Relaxed crystal structures

Mg2ZrN2 (P-3m1), relaxed in r2SCAN+rVV10:
{"group": "P-3m1", "cell": {"a": 3.186, "c": 7.717}, "sites": [["Mg", "2d", "1/3", "2/3", 0.3268], ["Zr", "1a", 0, 0, 0], ["N", "2d", "1/3", "2/3", 0.8338]]}

Sc2ZrN2 (P-3m1), relaxed in r2SCAN+rVV10:
{"group": "P-3m1", "cell": {"a": 3.232, "c": 7.901}, "sites": [["Sc", "2d", "1/3", "2/3", 0.3163], ["Zr", "1a", 0, 0, 0], ["N", "2d", "1/3", "2/3", 0.8278]]}

ScZr2N2 (R-3m), relaxed in r2SCAN+rVV10:
{"group": "R-3m", "cell": {"a": 3.242, "c": 23.436}, "sites": [["Sc", "3a", 0, 0, 0], ["Zr", "6c", 0, 0, 0.2242], ["N", "6c", 0, 0, 0.3891]]}

Lu2ZrN2 (P-3m1), relaxed in r2SCAN+rVV10:
{"group": "P-3m1", "cell": {"a": 3.328, "c": 8.182}, "sites": [["Lu", "2d", "1/3", "2/3", 0.3149], ["Zr", "1a", 0, 0, 0], ["N", "2d", "1/3", "2/3", 0.8389]]}

Sc4AlZrN4 (P63/mmc), relaxed in r2SCAN+rVV10:
{"group": "P6_3/mmc", "cell": {"a": 3.2, "c": 30.048}, "sites": [["Zr", "2a", 0, 0, 0], ["N", "4f", "2/3", "1/3", 0.0438], ["Sc", "4f", "1/3", "2/3", 0.0868], ["N", "4e", 0, 0, 0.1314], ["Sc", "4f", "2/3", "1/3", 0.1702], ["Al", "2c", "1/3", "2/3", 0.25]]}

Sc5ZrN4 (P63/mmc), relaxed in r2SCAN+rVV10:
{"group": "P6_3/mmc", "cell": {"a": 3.176, "c": 31.701}, "sites": [["Sc", "2a", 0, 0, 0], ["N", "4f", "2/3", "1/3", 0.0413], ["Sc", "4f", "1/3", "2/3", 0.0803], ["N", "4e", 0, 0, 0.1242], ["Sc", "4f", "2/3", "1/3", 0.161], ["Zr", "2c", "1/3", "2/3", 0.25]]}

Sc2ZrN2 (R-3m), relaxed in r2SCAN+rVV10:
{"group": "R-3m", "cell": {"a": 3.228, "c": 23.864}, "sites": [["Zr", "3a", 0, 0, 0], ["Sc", "6c", 0, 0, 0.2279], ["N", "6c", 0, 0, 0.3899]]}

Sc6HfZr2N6 (P-31m), relaxed in r2SCAN+rVV10:
{"group": "P-31m", "cell": {"a": 5.587, "c": 7.878}, "sites": [["Hf", "1a", 0, 0, 0], ["Zr", "2c", "1/3", "2/3", 0], ["N", "6k", 0.3283, 0, 0.1701], ["Sc", "6k", 0.6651, 0, 0.3165]]}

Sc7Zr2N6 (P-31m), relaxed in r2SCAN+rVV10:
{"group": "P-31m", "cell": {"a": 5.58, "c": 7.896}, "sites": [["Sc", "1a", 0, 0, 0], ["Zr", "2c", "1/3", "2/3", 0], ["N", "6k", 0.3313, 0, 0.1707], ["Sc", "6k", 0.6683, 0, 0.3158]]}

Sc5ZrN4 (P2/m), relaxed in r2SCAN+rVV10:
{"group": "P2/m", "cell": {"a": 5.575, "b": 3.214, "c": 7.899, "beta": 89.96}, "sites": [["Zr", "1a", 0, 0, 0], ["Sc", "1e", 0.5, 0.5, 0], ["N", "2m", 0.3337, 0, 0.1701], ["N", "2n", 0.8314, 0.5, 0.1705], ["Sc", "2m", 0.665, 0, 0.3141], ["Sc", "2n", 0.1676, 0.5, 0.3169]]}

Sc4ZrN5 (I4/m), relaxed in r2SCAN+rVV10:
{"group": "I4/m", "cell": {"a": 7.121, "c": 4.504}, "sites": [["Zr", "2a", 0, 0, 0], ["Sc", "8h", 0.1983, 0.4007, 0], ["N", "2b", 0, 0, 0.5], ["N", "8h", 0.2987, 0.0993, 0]]}

Sc5ZrN4 (F222), relaxed in r2SCAN+rVV10:
{"group": "F222", "cell": {"a": 9.098, "b": 6.409, "c": 19.24}, "sites": [["Zr", "8f", 0, 0.2397, 0], ["Sc", "8i", 0.25, 0.0119, 0.25], ["Sc", "16k", 0.2416, 0.0061, 0.0801], ["Sc", "16k", 0.0093, 0.2431, 0.1697], ["N", "8g", 0, 0, 0.0856], ["N", "8g", 0, 0, 0.25], ["N", "8h", 0.25, 0.25, 0.1682], ["N", "8h", 0.25, 0.25, -0.0001]]}

Sc5ZrN4 (P-3m1), relaxed in r2SCAN+rVV10:
{"group": "P-3m1", "cell": {"a": 3.177, "c": 15.855}, "sites": [["Sc", "1a", 0, 0, 0], ["N", "2d", "2/3", "1/3", 0.0826], ["Sc", "2d", "1/3", "2/3", 0.1605], ["N", "2c", 0, 0, 0.2484], ["Sc", "2d", "2/3", "1/3", 0.3218], ["Zr", "1b", 0, 0, 0.5]]}
